Relaxed crystal structures

ClO2 (Pbca), relaxed in r2SCAN+D4:
{"group": "Pbca", "cell": {"a": 5.417, "b": 10.652, "c": 6.51}, "sites": [["Cl", "8c", 0.166, 0.1143, 0.0099], ["O", "8c", 0.0678, 0.2095, 0.1522], ["O", "8c", 0.2141, 0.5108, 0.6031]]}

ClO2 (Pnma), relaxed in r2SCAN+D4:
{"group": "Pnma", "cell": {"a": 12.403, "b": 7.257, "c": 4.496}, "sites": [["Cl", "4c", 0.3707, 0.25, 0.1955], ["Cl", "4c", 0.5962, 0.25, 0.1669], ["O", "4c", 0.4822, 0.25, -0.0361], ["O", "4c", 0.2898, 0.25, -0.0274], ["O", "8d", 0.3788, 0.086, 0.3637]]}

ClO (P-1), relaxed in r2SCAN+D4:
{"group": "P-1", "cell": {"a": 9.984, "b": 4.279, "c": 6.217, "alpha": 106.54, "beta": 42.24, "gamma": 110.32}, "sites": [["Cl", "2i", -0.0212, 0.1812, 0.2681], ["Cl", "2i", 0.428, 0.0109, -0.0524], ["O", "2i", 0.1723, 0.1415, -0.0719], ["O", "2i", -0.0767, 0.5058, 0.3621]]}

ClO2 (P-1), relaxed in r2SCAN+D4:
{"group": "P-1", "cell": {"a": 11.259, "b": 4.77, "c": 6.137, "alpha": 111.47, "beta": 94.27, "gamma": 91.83}, "sites": [["Cl", "2i", -0.0262, 0.1848, 0.2476], ["Cl", "2i", 0.2455, -0.2115, 0.3604], ["Cl", "2i", 0.3799, -0.2643, 0.7515], ["O", "2i", 0.0932, 0.1081, 0.1627], ["O", "2i", -0.061, 0.4885, 0.2703], ["O", "2i", 0.3049, -0.4512, 0.4758], ["O", "2i", 0.3984, -0.5185, 0.8121], ["O", "2i", 0.4838, -0.1225, 0.7109], ["O", "2i", 0.2987, -0.0618, 0.8815]]}

Cl2O3 (P21), relaxed in r2SCAN+D4:
{"group": "P2_1", "cell": {"a": 6.456, "b": 6.645, "c": 4.917, "beta": 120.22}, "sites": [["Cl", "2a", 0.4784, 0, 0.2499], ["Cl", "2a", 0.0572, 0.2626, 0.016], ["O", "2a", 0.1669, 0.0846, -0.1074], ["O", "2a", 0.446, 0.061, 0.508], ["O", "2a", 0.6453, 0.1214, 0.2081]]}

Cl4O7 (P1), relaxed in r2SCAN+D4:
{"group": "P1", "cell": {"a": 6.284, "b": 7.305, "c": 4.912, "alpha": 91.97, "beta": 118.96, "gamma": 90.53}, "sites": [["Cl", "1a", 0.3715, 0.0426, 0.199], ["Cl", "1a", -0.0487, 0.2592, 0.0203], ["Cl", "1a", -0.567, 0.4632, -0.3337], ["Cl", "1a", -0.1149, 0.6949, 0.0368], ["O", "1a", 0.0801, 0.0595, -0.0568], ["O", "1a", 0.383, 0.025, 0.4925], ["O", "1a", 0.4893, 0.206, 0.1837], ["O", "1a", 0.4246, -0.117, 0.0762], ["O", "1a", -0.2303, 0.5078, 0.0876], ["O", "1a", -0.5113, 0.5907, -0.5092], ["O", "1a", -0.7437, 0.5191, -0.2439]]}

ClO (P-1), relaxed in r2SCAN+D4:
{"group": "P-1", "cell": {"a": 11.425, "b": 4.45, "c": 4.872, "alpha": 78.52, "beta": 99.97, "gamma": 100.69}, "sites": [["Cl", "2i", 0.3594, 0.1732, -0.1748], ["Cl", "2i", 0.2127, 0.5753, -0.5965], ["Cl", "2i", 0.0569, 0.0309, -0.1431], ["O", "2i", 0.2284, 0.211, -0.506], ["O", "2i", 0.3609, 0.4635, -0.0838], ["O", "2i", 0.4605, 0.1591, -0.3096]]}

Cl4O3 (P-1), relaxed in r2SCAN+D4:
{"group": "P-1", "cell": {"a": 14.053, "b": 4.42, "c": 4.881, "alpha": 79.34, "beta": 91.37, "gamma": 88.52}, "sites": [["Cl", "2i", 0.388, 0.2383, -0.134], ["Cl", "2i", 0.2712, 0.7091, -0.5127], ["Cl", "2i", 0.1496, 0.2334, -0.0269], ["Cl", "2i", 0.0555, 0.21, 0.279], ["O", "2i", 0.2835, 0.3361, -0.4271], ["O", "2i", 0.3889, 0.5303, -0.0417], ["O", "2i", 0.4678, 0.1757, -0.2971]]}

Cl6O7 (C2), relaxed in r2SCAN+D4:
{"group": "C2", "cell": {"a": 27.455, "b": 4.131, "c": 4.486, "beta": 86.24}, "sites": [["O", "2a", 0, 0, 0], ["Cl", "4c", 0.046, -0.2317, 0.1253], ["Cl", "4c", 0.1889, -0.4679, 0.1996], ["Cl", "4c", 0.1139, -0.7487, 0.6182], ["O", "4c", 0.1212, -0.6242, 0.272], ["O", "4c", 0.1999, -0.3823, 0.4994], ["O", "4c", 0.2129, -0.7578, 0.0858]]}

Cl4O3 (P1), relaxed in r2SCAN+D4:
{"group": "P1", "cell": {"a": 6.018, "b": 7.456, "c": 4.365, "alpha": 68.06, "beta": 78.19, "gamma": 84.18}, "sites": [["Cl", "1a", 0.339, -0.0787, 0.0553], ["Cl", "1a", -0.0698, 0.149, 0.1863], ["Cl", "1a", -0.1655, -0.3001, 0.2079], ["Cl", "1a", -0.339, -0.5448, 0.4755], ["O", "1a", 0.0396, 0.0308, -0.0611], ["O", "1a", 0.2944, -0.1078, 0.408], ["O", "1a", 0.4865, 0.0782, -0.1543]]}

Cl4O3 (P-1), relaxed in r2SCAN+D4:
{"group": "P-1", "cell": {"a": 14.02, "b": 5.961, "c": 4.423, "alpha": 53.78, "beta": 88.43, "gamma": 87.93}, "sites": [["Cl", "2i", 0.3883, 0.1353, -0.3952], ["Cl", "2i", 0.2717, 0.514, -0.3045], ["Cl", "2i", 0.1496, 0.0285, -0.2955], ["Cl", "2i", 0.0555, -0.2783, -0.0116], ["O", "2i", 0.2844, 0.4291, -0.5923], ["O", "2i", 0.3888, 0.0444, -0.0117], ["O", "2i", 0.4688, 0.2967, -0.6205]]}

Cl8O7 (P1), relaxed in r2SCAN+D4:
{"group": "P1", "cell": {"a": 17.261, "b": 4.554, "c": 3.916, "alpha": 80.63, "beta": 88.22, "gamma": 85.02}, "sites": [["Cl", "1a", 0.3786, 0.3604, -0.1214], ["Cl", "1a", 0.2584, 0.7984, -0.4838], ["Cl", "1a", 0.5799, -0.2118, -0.005], ["Cl", "1a", 0.712, -0.6173, 0.2951], ["Cl", "1a", 0.8357, -0.2169, -0.1671], ["Cl", "1a", 0.91, 0.0711, -0.3974], ["Cl", "1a", 0.1528, 0.3151, 0.0097], ["Cl", "1a", 0.0191, 0.5743, 0.3283], ["O", "1a", 0.2791, 0.4386, -0.3896], ["O", "1a", 0.3861, 0.6597, -0.0572], ["O", "1a", 0.4317, 0.2603, -0.3782], ["O", "1a", 0.6747, -0.2736, 0.2781], ["O", "1a", 0.576, -0.5106, -0.0782], ["O", "1a", 0.5243, -0.1201, 0.2475], ["O", "1a", 0.0671, 0.2533, 0.2263]]}

Cl4O3 (P-1), relaxed in r2SCAN:
{"group": "P-1", "cell": {"a": 14.462, "b": 4.475, "c": 4.951, "alpha": 80.55, "beta": 92.38, "gamma": 87.75}, "sites": [["Cl", "2i", 0.385, 0.2301, -0.1189], ["Cl", "2i", 0.2664, 0.6905, -0.4834], ["Cl", "2i", 0.1483, 0.2261, -0.0068], ["Cl", "2i", 0.0553, 0.2081, 0.2849], ["O", "2i", 0.2789, 0.3232, -0.3964], ["O", "2i", 0.3878, 0.5187, -0.0252], ["O", "2i", 0.4596, 0.1643, -0.2874]]}
